Relaxed structures from a DFT study of Ge on S's site in free-standing monolayer GeS (puckered)

They can include metastable forms and reference structures, such as a clean host or a free molecule. Learned potentials proposed many of the starting structures, and made any amorphous part.

A slab (Ge51S49, charge +1, net moment 1 μB), relaxed in r2SCAN+rVV10:
100
Lattice="17.6653 0 0 0 23.0312 0 0 0 19" pbc="T T F"
Ge 0.046 22.798 7.745
Ge 10.609 22.992 8.045
Ge 14.134 22.987 7.956
Ge 14 4.774 8.11
Ge 0.022 18.303 8.086
Ge 7.091 18.337 8.148
Ge 10.629 18.336 8.132
Ge 14.155 18.334 8.126
Ge 7.112 22.983 8.122
S 15.821 3.153 8.224
Ge 10.521 4.642 8.154
Ge 14.123 9.169 8.244
Ge 0.007 13.722 8.219
Ge 3.533 13.733 8.236
Ge 7.058 13.743 8.239
Ge 10.597 13.733 8.226
Ge 14.135 13.723 8.214
Ge 3.556 18.347 8.159
S 15.906 21.343 8.209
Ge 3.601 23.001 8.175
Ge 0.08 4.594 8.296
Ge 7.015 4.607 8.252
Ge 0.005 9.141 8.278
Ge 3.505 9.135 8.294
Ge 7.015 9.14 8.258
Ge 10.56 9.186 8.255
S 1.842 21.312 8.261
S 12.399 21.396 8.347
S 12.325 3.052 8.354
Ge 3.437 4.432 8.44
S 5.338 21.38 8.434
S 8.869 21.368 8.392
S 8.79 2.998 8.458
S 12.336 7.579 8.545
S 12.362 12.124 8.546
S 15.903 12.123 8.549
S 1.791 16.74 8.474
S 8.862 16.741 8.485
S 12.399 16.745 8.492
S 15.914 16.731 8.458
S 5.312 16.751 8.508
S 5.266 2.941 8.605
S 1.753 7.519 8.628
S 5.253 7.5 8.572
S 15.89 7.534 8.554
S 8.798 7.557 8.554
S 1.77 12.124 8.564
S 5.296 12.135 8.572
S 8.822 12.135 8.557
S 1.553 2.727 8.89
Ge 0.261 0.88 10.054
S 10.647 0.668 10.346
S 14.164 0.711 10.277
S 7.159 0.603 10.445
Ge 15.872 2.284 10.365
S 0.01 19.112 10.365
S 7.109 19.08 10.436
S 10.658 19.105 10.416
S 14.2 19.151 10.416
S 10.572 5.243 10.489
S 14.092 5.23 10.466
S 0.007 14.463 10.512
S 3.536 14.472 10.531
S 7.077 14.478 10.534
S 10.614 14.463 10.522
S 14.147 14.457 10.511
S 3.525 19.125 10.458
Ge 15.965 20.763 10.542
S 3.675 0.523 10.568
Ge 12.362 2.311 10.637
S 7.049 5.238 10.566
S 17.593 5.218 10.587
S 3.523 9.839 10.59
S 7.041 9.827 10.563
S 10.581 9.845 10.565
S 14.124 9.839 10.551
S 17.652 9.837 10.575
Ge 1.752 20.732 10.586
Ge 8.881 2.248 10.743
S 3.5 5.208 10.664
Ge 8.877 20.696 10.715
Ge 12.405 20.732 10.681
Ge 12.329 6.846 10.838
Ge 1.77 16.076 10.798
Ge 5.307 16.082 10.823
Ge 8.853 16.084 10.806
Ge 12.385 16.067 10.807
Ge 15.909 16.071 10.784
Ge 5.346 20.685 10.753
Ge 5.4 2.147 10.889
Ge 1.716 6.832 10.926
Ge 5.291 6.846 10.881
Ge 8.822 6.856 10.855
Ge 15.833 6.854 10.853
Ge 8.808 11.447 10.864
Ge 1.755 11.451 10.874
Ge 5.292 11.453 10.88
Ge 12.358 11.453 10.855
Ge 15.887 11.454 10.861
Ge 2.049 2.1 11.255

A slab (Ge51S49, charge +1, net moment 1 μB), relaxed in r2SCAN+rVV10:
100
Lattice="17.6653 0 0 0 23.0312 0 0 0 19" pbc="T T F"
Ge 17.652 22.872 7.842
Ge 14.033 22.991 8.017
Ge 3.643 0.009 8.114
S 1.823 21.339 8.084
S 15.852 21.352 8.135
Ge 7.126 22.978 8.146
Ge 10.568 22.97 8.122
Ge 0 18.277 8.189
Ge 10.58 4.654 8.328
Ge 7.064 18.325 8.312
Ge 10.6 18.307 8.294
Ge 14.139 18.344 8.302
Ge 3.523 18.371 8.326
Ge 7.031 4.626 8.367
Ge 14.147 4.613 8.387
S 5.341 21.377 8.431
S 12.339 21.354 8.408
S 8.821 3.022 8.548
S 12.36 3.015 8.527
Ge 0.06 4.502 8.5
Ge 3.465 4.505 8.484
Ge 0.006 9.129 8.53
Ge 3.509 9.139 8.525
Ge 14.153 9.139 8.504
Ge 7.05 9.158 8.492
Ge 10.604 9.153 8.489
Ge 0.004 13.717 8.477
Ge 3.526 13.731 8.493
Ge 14.141 13.731 8.478
Ge 7.048 13.757 8.499
Ge 10.607 13.757 8.488
S 8.847 21.339 8.47
S 15.904 2.921 8.634
S 5.288 2.961 8.638
S 8.827 16.721 8.689
S 1.772 16.767 8.686
S 5.258 16.786 8.748
S 12.4 16.755 8.713
S 15.903 16.751 8.673
S 1.757 7.514 8.84
S 5.285 7.537 8.786
S 8.826 7.548 8.77
S 12.377 7.533 8.777
S 15.908 7.515 8.818
S 1.766 12.127 8.831
S 5.292 12.143 8.836
S 12.369 12.145 8.82
S 15.903 12.129 8.82
S 8.828 12.168 8.821
S 1.731 2.828 8.877
Ge 0.255 0.382 10.322
S 14.056 0.537 10.382
S 10.599 0.64 10.429
S 17.656 19.277 10.423
Ge 1.665 20.905 10.373
S 3.651 0.474 10.492
S 7.139 0.603 10.464
Ge 15.954 20.923 10.459
S 7.057 19.135 10.568
S 10.621 19.116 10.554
S 3.436 19.327 10.592
S 14.212 19.268 10.561
Ge 15.889 1.901 10.726
S 7.062 5.19 10.704
S 10.597 5.184 10.676
S 14.129 5.152 10.717
Ge 8.853 2.241 10.817
Ge 12.342 2.226 10.784
S 17.647 5.144 10.792
S 3.54 5.183 10.772
S 3.53 9.822 10.834
S 7.065 9.828 10.805
S 10.598 9.826 10.798
S 14.132 9.823 10.811
S 17.662 9.822 10.834
S 0.002 14.495 10.765
S 3.515 14.503 10.784
S 7.052 14.517 10.79
S 10.609 14.514 10.78
S 14.151 14.501 10.77
Ge 8.848 20.728 10.815
Ge 5.34 20.827 10.79
Ge 12.346 20.779 10.772
Ge 5.353 2.123 10.892
Ge 1.754 16.111 11.025
Ge 8.834 16.131 11.026
Ge 12.383 16.116 11.042
Ge 15.91 16.11 11.014
Ge 1.758 6.766 11.125
Ge 5.305 6.801 11.074
Ge 8.832 6.789 11.053
Ge 12.365 6.774 11.059
Ge 15.884 6.766 11.101
Ge 1.764 11.43 11.14
Ge 5.299 11.432 11.137
Ge 8.833 11.436 11.118
Ge 12.366 11.433 11.12
Ge 15.895 11.432 11.129
Ge 5.28 16.116 11.069
Ge 1.971 2.029 11.158

A slab (Ge51S49, charge +1, net moment 1 μB), relaxed in r2SCAN+rVV10:
100
Lattice="17.6653 0 0 0 23.0312 0 0 0 19" pbc="T T F"
Ge 0.27 0.037 7.945
Ge 3.676 22.869 7.874
Ge 3.541 4.612 8.035
Ge 7.138 22.95 8.046
S 1.747 2.946 8.147
Ge 7.081 4.6 8.06
Ge 3.506 9.144 8.121
Ge 7.047 9.162 8.129
Ge 3.551 18.378 8.142
Ge 17.538 4.509 8.163
Ge 10.591 4.599 8.152
Ge 14.138 9.135 8.191
Ge 17.64 9.13 8.167
Ge 10.61 9.151 8.16
Ge 14.141 13.745 8.207
Ge 17.661 13.745 8.182
Ge 3.527 13.76 8.15
Ge 7.078 13.774 8.17
Ge 10.622 13.759 8.192
Ge 7.106 18.365 8.156
Ge 10.644 18.399 8.208
Ge 14.182 18.393 8.236
Ge 17.638 18.377 8.2
S 1.837 21.307 8.189
Ge 10.625 23.011 8.212
S 5.292 2.98 8.276
Ge 14.151 4.48 8.272
S 5.392 21.298 8.327
Ge 14.083 0.193 8.423
S 8.826 2.98 8.401
S 1.745 7.519 8.433
S 5.276 7.537 8.413
S 8.82 7.557 8.43
S 12.324 2.956 8.55
S 12.371 7.524 8.476
S 15.889 7.512 8.503
S 1.765 12.147 8.468
S 12.376 12.141 8.509
S 15.902 12.138 8.501
S 5.303 12.168 8.457
S 8.843 12.162 8.481
S 1.752 16.808 8.476
S 5.311 16.779 8.475
S 8.883 16.779 8.498
S 12.421 16.803 8.528
S 15.913 16.764 8.536
S 8.893 21.367 8.467
S 12.447 21.459 8.598
S 15.895 2.818 8.708
S 16.071 21.845 8.934
S 3.525 0.59 10.16
Ge 1.61 1.933 10.24
S 7.006 0.668 10.329
S 0.023 5.179 10.448
S 3.502 5.16 10.361
S 7.032 5.232 10.381
S 3.53 9.827 10.428
S 7.05 9.834 10.438
S 3.531 19.16 10.437
S 10.502 0.692 10.508
S 14.115 5.233 10.541
S 10.555 5.28 10.457
S 0.008 9.821 10.471
S 10.59 9.822 10.47
S 14.134 9.819 10.497
S 0.021 14.444 10.494
S 14.149 14.442 10.521
S 3.536 14.469 10.456
S 7.075 14.474 10.478
S 10.621 14.466 10.498
S 0.069 19.125 10.519
S 7.083 19.083 10.458
S 10.633 19.102 10.517
Ge 1.778 20.819 10.544
Ge 17.324 0.192 10.589
Ge 5.244 2.278 10.566
S 14.18 19.11 10.552
S 13.945 0.789 10.734
Ge 8.727 2.296 10.71
Ge 1.777 6.802 10.725
Ge 5.252 6.804 10.705
Ge 8.773 6.873 10.735
Ge 5.343 20.724 10.682
Ge 15.925 6.811 10.802
Ge 12.339 6.871 10.786
Ge 1.774 11.432 10.77
Ge 5.287 11.441 10.755
Ge 8.821 11.433 10.777
Ge 12.362 11.425 10.808
Ge 15.909 11.423 10.803
Ge 15.92 16.027 10.838
Ge 1.778 16.06 10.788
Ge 5.304 16.074 10.78
Ge 8.85 16.073 10.802
Ge 12.391 16.056 10.833
Ge 8.844 20.696 10.786
Ge 12.161 2.385 10.887
Ge 12.381 20.714 10.88
Ge 15.782 2.256 11.043
Ge 15.97 20.557 11.126

A slab (Ge51S49, charge +1, net moment 3 μB), relaxed in r2SCAN+rVV10:
100
Lattice="17.6653 0 0 0 23.0312 0 0 0 19" pbc="T T F"
Ge 3.603 22.994 8.043
Ge 14.064 22.992 8.042
Ge 0 22.928 8.139
Ge 7.093 22.968 8.07
Ge 10.574 22.968 8.07
Ge 0.001 4.571 8.227
Ge 3.552 4.608 8.197
Ge 7.083 4.641 8.164
Ge 10.584 4.641 8.163
Ge 14.115 4.609 8.197
Ge 0.001 18.33 8.179
Ge 3.533 18.348 8.22
Ge 7.066 18.326 8.198
Ge 10.6 18.326 8.198
Ge 14.133 18.348 8.22
Ge 0.001 9.149 8.337
Ge 3.517 9.16 8.326
Ge 7.054 9.182 8.312
Ge 10.612 9.182 8.312
Ge 14.15 9.16 8.326
Ge 0.001 13.732 8.324
Ge 3.525 13.738 8.324
Ge 7.059 13.747 8.323
Ge 10.607 13.746 8.323
Ge 14.142 13.738 8.323
S 1.798 21.375 8.278
S 15.869 21.374 8.278
S 5.322 3.001 8.406
S 8.833 3.011 8.412
S 12.345 3.002 8.405
S 5.315 21.369 8.404
S 8.834 21.35 8.411
S 12.352 21.368 8.404
S 1.778 2.941 8.457
S 15.888 2.942 8.457
S 1.76 7.53 8.622
S 15.906 7.53 8.622
S 5.288 7.553 8.593
S 8.833 7.579 8.579
S 12.378 7.553 8.593
S 8.833 12.147 8.644
S 5.285 16.75 8.577
S 8.833 16.732 8.56
S 12.382 16.749 8.577
S 1.76 16.765 8.577
S 15.907 16.765 8.577
S 1.763 12.134 8.655
S 5.292 12.142 8.651
S 12.374 12.142 8.651
S 15.903 12.134 8.654
S 3.613 0.652 10.382
S 7.09 0.661 10.367
S 10.577 0.661 10.367
S 14.054 0.651 10.38
S 0.001 5.148 10.541
S 3.536 5.174 10.527
S 7.072 5.226 10.502
S 10.595 5.226 10.501
S 14.13 5.174 10.527
S 7.064 19.104 10.478
S 10.602 19.104 10.478
S 0.001 19.212 10.46
S 3.515 19.16 10.506
S 14.151 19.159 10.505
Ge 1.83 2.119 10.638
Ge 15.836 2.118 10.637
S 0.001 9.817 10.646
S 3.53 9.82 10.638
S 7.063 9.828 10.629
S 10.604 9.828 10.628
S 14.137 9.82 10.638
S 0.001 14.473 10.62
S 3.524 14.48 10.62
S 7.062 14.479 10.618
S 10.605 14.479 10.618
S 14.143 14.48 10.62
Ge 1.758 20.8 10.602
Ge 15.908 20.8 10.602
Ge 0.001 0.352 10.7
Ge 5.374 2.29 10.696
Ge 8.833 2.274 10.703
Ge 12.293 2.29 10.695
Ge 5.324 20.734 10.745
Ge 8.833 20.715 10.743
Ge 12.342 20.734 10.745
Ge 1.766 6.771 10.897
Ge 5.299 6.807 10.876
Ge 8.833 6.834 10.864
Ge 12.367 6.808 10.876
Ge 15.9 6.771 10.897
Ge 8.833 11.437 10.945
Ge 1.761 16.083 10.901
Ge 5.295 16.089 10.899
Ge 8.833 16.091 10.887
Ge 12.372 16.088 10.898
Ge 15.906 16.083 10.9
Ge 1.765 11.428 10.958
Ge 5.295 11.434 10.952
Ge 12.372 11.434 10.952
Ge 15.901 11.428 10.958

A slab (Ge51S49, charge +2), relaxed in HSE06:
100
Lattice="17.7165 0 0 0 23.2662 0 0 0 19" pbc="T T F"
Ge 17.703 23.046 7.727
Ge 14.138 23.171 7.855
Ge 10.619 0.001 8.045
S 15.898 3.325 7.952
Ge 10.498 4.787 8.145
Ge 13.987 4.96 8.053
Ge 0.021 18.473 8.137
Ge 14.185 18.486 8.138
Ge 7.113 0.005 8.178
S 12.336 3.203 8.248
Ge 0.195 4.703 8.216
Ge 14.172 13.834 8.244
Ge 3.542 18.537 8.214
Ge 7.092 18.543 8.202
Ge 10.644 18.517 8.161
Ge 3.619 0.072 8.276
Ge 7.054 4.757 8.307
Ge 7.035 9.24 8.322
Ge 0.017 9.251 8.326
Ge 10.615 9.273 8.314
Ge 14.167 9.259 8.281
Ge 0.009 13.832 8.26
Ge 3.546 13.837 8.289
Ge 7.076 13.833 8.283
Ge 10.614 13.832 8.262
S 15.929 21.602 8.257
Ge 3.522 9.244 8.361
S 1.803 21.704 8.449
S 12.413 21.66 8.381
S 8.801 3.116 8.481
Ge 3.517 4.606 8.54
S 1.789 16.92 8.545
S 8.865 16.947 8.549
S 12.414 16.921 8.529
S 15.959 16.908 8.505
S 5.32 21.687 8.534
S 8.878 21.662 8.451
S 5.262 7.583 8.634
S 12.398 7.633 8.599
S 15.948 7.622 8.565
S 8.837 7.661 8.607
S 1.775 12.233 8.629
S 5.308 12.233 8.65
S 8.844 12.223 8.623
S 12.394 12.237 8.598
S 15.947 12.235 8.596
S 5.31 16.962 8.577
S 5.299 3.086 8.676
S 1.766 7.615 8.681
S 1.554 2.739 8.871
Ge 15.992 2.252 9.903
Ge 0.371 0.996 10.095
S 14.228 0.914 10.17
S 10.713 0.803 10.321
S 14.186 5.21 10.423
S 10.678 19.347 10.443
S 14.216 19.35 10.424
S 17.704 19.328 10.42
S 7.193 0.702 10.495
Ge 12.362 2.527 10.535
S 17.653 5.238 10.513
S 10.62 5.314 10.503
S -0.001 14.6 10.548
S 10.631 14.606 10.547
S 14.178 14.601 10.533
S 7.114 19.342 10.488
S 3.515 19.361 10.51
S 7.094 5.368 10.632
S 7.061 9.902 10.63
S 10.632 9.926 10.621
S 14.172 9.925 10.585
S 17.698 9.932 10.623
S 3.544 14.613 10.575
S 7.091 14.623 10.564
Ge 15.969 20.942 10.62
S 3.701 0.683 10.67
S 3.529 9.928 10.66
Ge 12.436 20.94 10.721
Ge 8.923 2.351 10.766
S 3.517 5.311 10.77
Ge 15.898 6.877 10.835
Ge 12.408 16.205 10.842
Ge 15.946 16.204 10.831
Ge 1.734 20.918 10.76
Ge 5.339 20.927 10.838
Ge 8.898 20.943 10.77
Ge 12.414 6.861 10.876
Ge 8.888 6.97 10.91
Ge 8.845 11.526 10.928
Ge 12.408 11.548 10.905
Ge 1.752 11.55 10.939
Ge 15.927 11.554 10.906
Ge 1.766 16.205 10.864
Ge 5.317 16.22 10.883
Ge 8.87 16.225 10.859
Ge 5.476 2.277 10.965
Ge 1.683 6.905 10.965
Ge 5.336 6.981 10.953
Ge 5.309 11.542 10.958
Ge 2.13 2.346 11.273

A slab (Ge51S49, charge +2), relaxed in HSE06:
100
Lattice="17.7165 0 0 0 23.2662 0 0 0 19" pbc="T T F"
Ge 17.473 23.238 7.635
Ge 14.053 23.231 7.825
Ge 10.568 -0.002 7.995
S 15.932 3.132 8.037
Ge 10.582 4.698 8.03
Ge 14.086 4.783 7.963
Ge 7.043 9.166 8.039
Ge 10.631 9.221 8.005
Ge 14.189 9.208 7.986
Ge 0.01 13.833 7.981
Ge 3.544 13.836 8.013
Ge 7.068 13.855 7.999
Ge 10.611 13.866 7.973
Ge 14.175 13.853 7.954
Ge 0.034 18.509 7.997
Ge 10.617 18.602 8.027
Ge 14.184 18.57 7.987
Ge 0.031 9.18 8.054
Ge 3.531 9.168 8.088
Ge 3.504 18.561 8.068
Ge 7.054 18.619 8.079
S 15.887 21.627 8.129
Ge 7.094 0.058 8.205
S 12.386 3.09 8.237
Ge 0.148 4.576 8.203
Ge 7.103 4.705 8.182
S 12.413 7.604 8.334
S 15.959 7.576 8.344
S 1.775 12.23 8.33
S 5.312 12.239 8.346
S 15.946 12.244 8.292
S 8.844 12.253 8.316
S 12.391 12.264 8.284
S 1.778 16.925 8.348
S 12.408 17.005 8.339
S 15.959 16.969 8.311
S 12.351 21.64 8.255
S 8.848 3.069 8.419
S 5.275 7.518 8.419
S 8.855 7.607 8.356
S 5.278 17.008 8.386
S 8.831 17.018 8.358
S 8.813 21.67 8.414
Ge 3.686 0.331 8.481
Ge 3.51 4.53 8.455
S 1.78 7.555 8.466
S 5.334 3.047 8.642
S 5.245 21.789 8.591
S 1.591 2.696 8.971
S 1.588 22.276 8.964
S 14.212 0.731 10.117
Ge 0.471 0.809 10.095
Ge 15.944 2.283 10.197
S 10.711 0.729 10.29
S 14.191 5.26 10.309
S 7.076 9.905 10.324
S 10.637 9.939 10.298
S 14.172 9.942 10.276
S 17.703 9.934 10.332
S 3.537 14.574 10.319
S 7.078 14.618 10.296
S 10.625 14.619 10.271
S 14.172 14.597 10.255
S 17.705 14.571 10.288
S 10.653 19.341 10.334
S 17.679 19.288 10.319
S 14.22 19.401 10.294
S 10.654 5.346 10.351
S 3.541 9.929 10.365
S 3.48 19.335 10.402
S 7.065 19.326 10.398
S 7.231 0.745 10.52
Ge 12.428 2.381 10.526
S 17.66 5.311 10.454
S 7.131 5.39 10.479
Ge 15.976 20.974 10.488
Ge 12.436 6.923 10.645
Ge 1.76 11.543 10.642
Ge 8.853 11.532 10.617
Ge 12.408 11.559 10.589
Ge 15.93 11.555 10.603
Ge 8.854 16.215 10.64
Ge 12.405 16.197 10.622
Ge 15.942 16.173 10.615
Ge 12.399 20.972 10.593
Ge 9.001 2.358 10.721
S 3.531 5.317 10.653
Ge 15.89 6.944 10.657
Ge 8.927 7.008 10.687
Ge 5.321 11.537 10.653
Ge 1.759 16.147 10.651
Ge 5.297 16.182 10.673
Ge 8.865 20.917 10.715
S 3.818 0.816 10.845
Ge 1.707 6.956 10.785
Ge 5.354 6.993 10.758
Ge 5.307 20.9 10.836
Ge 5.609 2.431 10.978
Ge 1.695 20.695 11.044
Ge 2.077 2.316 11.365

A slab (Ge51S49, charge +2, net moment 2 μB), relaxed in HSE06:
100
Lattice="17.7165 0 0 0 23.2662 0 0 0 19" pbc="T T F"
Ge 0.001 23.179 7.694
Ge 3.691 0.05 7.967
Ge 14.026 0.05 7.967
S 1.83 21.655 7.972
S 15.887 21.655 7.972
Ge 7.151 0.007 8.089
Ge 10.566 0.007 8.09
Ge 0 18.381 8.128
Ge 3.523 18.534 8.309
Ge 7.082 18.531 8.336
Ge 10.636 18.531 8.336
Ge 14.194 18.534 8.31
Ge 7.089 4.759 8.415
Ge 10.627 4.759 8.415
S 8.859 21.631 8.449
S 5.359 21.661 8.365
S 12.358 21.661 8.365
Ge 0 4.611 8.524
Ge 3.523 4.675 8.484
Ge 14.193 4.676 8.484
S 5.317 3.085 8.576
S 8.858 3.126 8.568
S 12.4 3.085 8.576
Ge 0 13.803 8.596
Ge 3.54 13.827 8.61
Ge 14.177 13.827 8.611
Ge 7.077 13.863 8.62
Ge 10.64 13.863 8.62
S 1.758 2.951 8.702
S 15.958 2.952 8.701
Ge 0 9.211 8.697
Ge 3.522 9.22 8.682
Ge 7.074 9.231 8.661
Ge 10.643 9.231 8.661
Ge 14.194 9.22 8.682
S 1.777 16.944 8.745
S 15.94 16.944 8.745
S 5.266 17.006 8.824
S 8.859 16.958 8.776
S 12.452 17.006 8.825
S 5.297 7.605 8.948
S 8.858 7.62 8.935
S 12.42 7.605 8.948
S 1.763 7.591 8.988
S 15.954 7.591 8.988
S 1.773 12.237 8.994
S 15.944 12.237 8.994
S 5.316 12.26 9.005
S 8.859 12.288 9.003
S 12.401 12.26 9.005
Ge 1.673 21.174 10.25
Ge 16.045 21.174 10.249
Ge 0 0.158 10.287
S 0 19.569 10.328
S 3.631 0.547 10.355
S 14.086 0.548 10.355
S 7.117 0.686 10.41
S 10.6 0.686 10.41
S 3.412 19.662 10.547
S 14.306 19.663 10.548
S 7.055 19.444 10.564
S 10.662 19.445 10.564
Ge 5.356 21.148 10.739
Ge 12.361 21.149 10.739
Ge 1.832 1.927 10.787
Ge 15.885 1.928 10.785
Ge 5.365 2.252 10.812
Ge 8.858 2.303 10.822
Ge 12.352 2.252 10.812
S 0 5.139 10.839
S 3.541 5.164 10.823
S 7.082 5.207 10.781
S 10.635 5.207 10.782
S 14.176 5.164 10.823
Ge 8.859 21.039 10.805
S 0 14.674 10.863
S 3.525 14.69 10.879
S 7.075 14.729 10.882
S 10.642 14.729 10.882
S 14.192 14.69 10.88
S 0 9.911 10.998
S 3.543 9.911 10.987
S 7.086 9.911 10.969
S 10.63 9.911 10.969
S 14.174 9.911 10.988
Ge 1.757 16.282 11.108
Ge 8.859 16.346 11.116
Ge 15.96 16.281 11.109
Ge 1.768 6.759 11.242
Ge 5.309 6.792 11.21
Ge 8.858 6.804 11.198
Ge 12.408 6.792 11.211
Ge 15.949 6.759 11.242
Ge 5.291 16.308 11.158
Ge 12.426 16.308 11.159
Ge 1.773 11.518 11.306
Ge 5.316 11.519 11.305
Ge 8.858 11.52 11.298
Ge 12.401 11.519 11.305
Ge 15.944 11.518 11.306

A slab (Ge51S49, charge +1, net moment 1 μB), relaxed in HSE06:
100
Lattice="17.7165 0 0 0 23.2662 0 0 0 19" pbc="T T F"
Ge 17.71 23.123 7.794
S 1.837 21.599 8.018
Ge 14.077 23.252 8.003
Ge 3.66 0.043 8.1
Ge -0.001 18.457 8.104
S 15.899 21.612 8.087
Ge 7.157 23.246 8.133
Ge 10.604 23.235 8.11
Ge 7.081 18.53 8.249
Ge 10.631 18.506 8.226
Ge 14.182 18.536 8.228
Ge 3.529 18.572 8.262
Ge 7.046 4.679 8.41
Ge 10.611 4.713 8.375
Ge 14.189 4.675 8.444
Ge 0.002 13.832 8.419
Ge 3.535 13.851 8.436
Ge 7.068 13.876 8.44
Ge 10.632 13.877 8.431
Ge 14.179 13.85 8.421
S 5.362 21.645 8.391
S 8.878 21.601 8.435
S 12.376 21.613 8.369
Ge 3.464 4.545 8.534
Ge 0.004 9.203 8.543
Ge 3.516 9.211 8.537
Ge 7.066 9.228 8.503
Ge 10.63 9.226 8.497
Ge 14.191 9.214 8.516
S 8.847 3.08 8.583
S 12.399 3.075 8.569
Ge 0.063 4.549 8.573
S 8.849 16.923 8.619
S 15.947 16.938 8.601
S 1.781 16.959 8.618
S 12.433 16.952 8.641
S 5.301 3.008 8.677
S 15.948 2.976 8.703
S 5.271 16.992 8.688
S 5.297 7.612 8.822
S 8.848 7.623 8.804
S 12.408 7.614 8.812
S 1.771 12.251 8.798
S 5.307 12.268 8.803
S 8.85 12.293 8.791
S 12.4 12.271 8.788
S 15.946 12.253 8.789
S 1.73 2.86 8.95
S 1.76 7.592 8.88
S 15.951 7.596 8.856
Ge 0.307 0.388 10.29
S 17.707 19.486 10.326
Ge 1.655 21.118 10.291
S 14.097 0.534 10.377
S 10.635 0.655 10.425
Ge 16 21.131 10.402
S 3.672 0.468 10.487
S 7.168 0.613 10.458
S 10.653 19.33 10.481
S 7.074 19.36 10.499
S 14.257 19.483 10.479
S 3.432 19.568 10.519
Ge 15.943 1.87 10.747
S 7.08 5.256 10.742
S 10.624 5.254 10.718
S 0 14.663 10.688
S 3.525 14.673 10.709
S 7.072 14.692 10.712
S 10.636 14.69 10.702
S 14.188 14.671 10.694
Ge 12.386 20.99 10.717
Ge 5.353 21.056 10.737
Ge 12.385 2.235 10.805
Ge 8.884 2.253 10.834
S 3.546 5.247 10.814
S 14.161 5.235 10.767
S 3.54 9.952 10.825
S 7.083 9.954 10.796
S 10.625 9.954 10.788
S 14.169 9.953 10.805
S 17.711 9.953 10.828
Ge 8.877 20.94 10.765
Ge 5.372 2.121 10.908
S 17.696 5.227 10.852
Ge 8.857 16.306 10.948
Ge 15.954 16.275 10.937
Ge 1.757 16.277 10.95
Ge 5.295 16.284 11
Ge 12.417 16.287 10.964
Ge 5.319 6.866 11.108
Ge 8.853 6.86 11.085
Ge 12.391 6.855 11.094
Ge 15.924 6.85 11.14
Ge 1.768 11.563 11.111
Ge 5.313 11.563 11.108
Ge 8.854 11.566 11.091
Ge 12.396 11.565 11.091
Ge 15.938 11.565 11.101
Ge 2.007 2.023 11.206
Ge 1.767 6.843 11.165

A slab (Ge51S49, charge +1, net moment 3 μB), relaxed in HSE06:
100
Lattice="17.7165 0 0 0 23.2662 0 0 0 19" pbc="T T F"
Ge 3.599 23.248 8.087
Ge 7.107 23.228 8.102
Ge 10.61 23.228 8.102
Ge 14.118 23.248 8.087
Ge 3.575 4.68 8.233
Ge 7.107 4.694 8.198
Ge 10.61 4.694 8.198
Ge 14.142 4.68 8.233
Ge 0 18.515 8.16
Ge 3.542 18.532 8.19
Ge 7.085 18.525 8.171
Ge 10.632 18.525 8.171
Ge 14.175 18.532 8.19
Ge 0 23.158 8.225
Ge 0 4.649 8.269
Ge 0 9.229 8.322
Ge 3.529 9.24 8.311
Ge 14.187 9.24 8.311
Ge 7.077 9.262 8.296
Ge 10.64 9.262 8.296
Ge 0 13.857 8.271
Ge 3.536 13.863 8.269
Ge 7.082 13.871 8.266
Ge 10.635 13.871 8.266
Ge 14.181 13.863 8.269
S 1.796 21.622 8.334
S 15.921 21.622 8.334
S 5.338 3.061 8.45
S 12.379 3.061 8.45
S 5.322 21.628 8.427
S 8.858 21.611 8.426
S 12.395 21.628 8.427
S 1.79 3.017 8.493
S 15.927 3.017 8.493
S 8.858 3.064 8.454
S 1.766 16.944 8.538
S 5.305 16.938 8.535
S 8.858 16.933 8.523
S 12.412 16.938 8.535
S 15.951 16.944 8.538
S 1.766 7.613 8.627
S 5.306 7.637 8.599
S 12.411 7.637 8.599
S 15.951 7.613 8.627
S 8.858 7.661 8.585
S 1.769 12.26 8.61
S 5.31 12.269 8.605
S 8.858 12.273 8.598
S 12.407 12.269 8.605
S 15.948 12.26 8.61
S 3.621 0.696 10.422
S 7.109 0.691 10.398
S 10.608 0.691 10.398
S 14.096 0.696 10.422
S 0 19.38 10.443
S 7.094 5.309 10.527
S 10.623 5.309 10.527
S 3.532 19.339 10.476
S 7.084 19.313 10.452
S 10.633 19.313 10.452
S 14.185 19.34 10.476
S 0 5.242 10.573
S 3.551 5.267 10.555
S 14.166 5.267 10.555
S 0 9.942 10.615
S 3.541 9.945 10.607
S 14.176 9.945 10.607
S 7.084 9.954 10.597
S 10.633 9.954 10.597
S 0 14.624 10.558
S 3.538 14.632 10.556
S 7.084 14.635 10.552
S 10.632 14.635 10.552
S 14.179 14.632 10.556
Ge 1.77 20.96 10.649
Ge 15.947 20.96 10.649
Ge 1.858 2.188 10.66
Ge 15.859 2.188 10.66
Ge 5.397 2.33 10.732
Ge 8.859 2.302 10.737
Ge 12.32 2.33 10.733
Ge 5.331 20.926 10.747
Ge 8.858 20.919 10.74
Ge 12.386 20.926 10.747
Ge 0 0.435 10.782
Ge 5.312 16.239 10.845
Ge 8.858 16.243 10.836
Ge 12.405 16.239 10.845
Ge 1.775 6.869 10.906
Ge 5.322 6.901 10.886
Ge 8.858 6.922 10.872
Ge 12.395 6.901 10.886
Ge 15.942 6.869 10.906
Ge 1.771 11.555 10.913
Ge 5.311 11.561 10.907
Ge 8.858 11.565 10.9
Ge 12.405 11.561 10.907
Ge 15.946 11.555 10.913
Ge 1.767 16.229 10.85
Ge 15.949 16.229 10.85
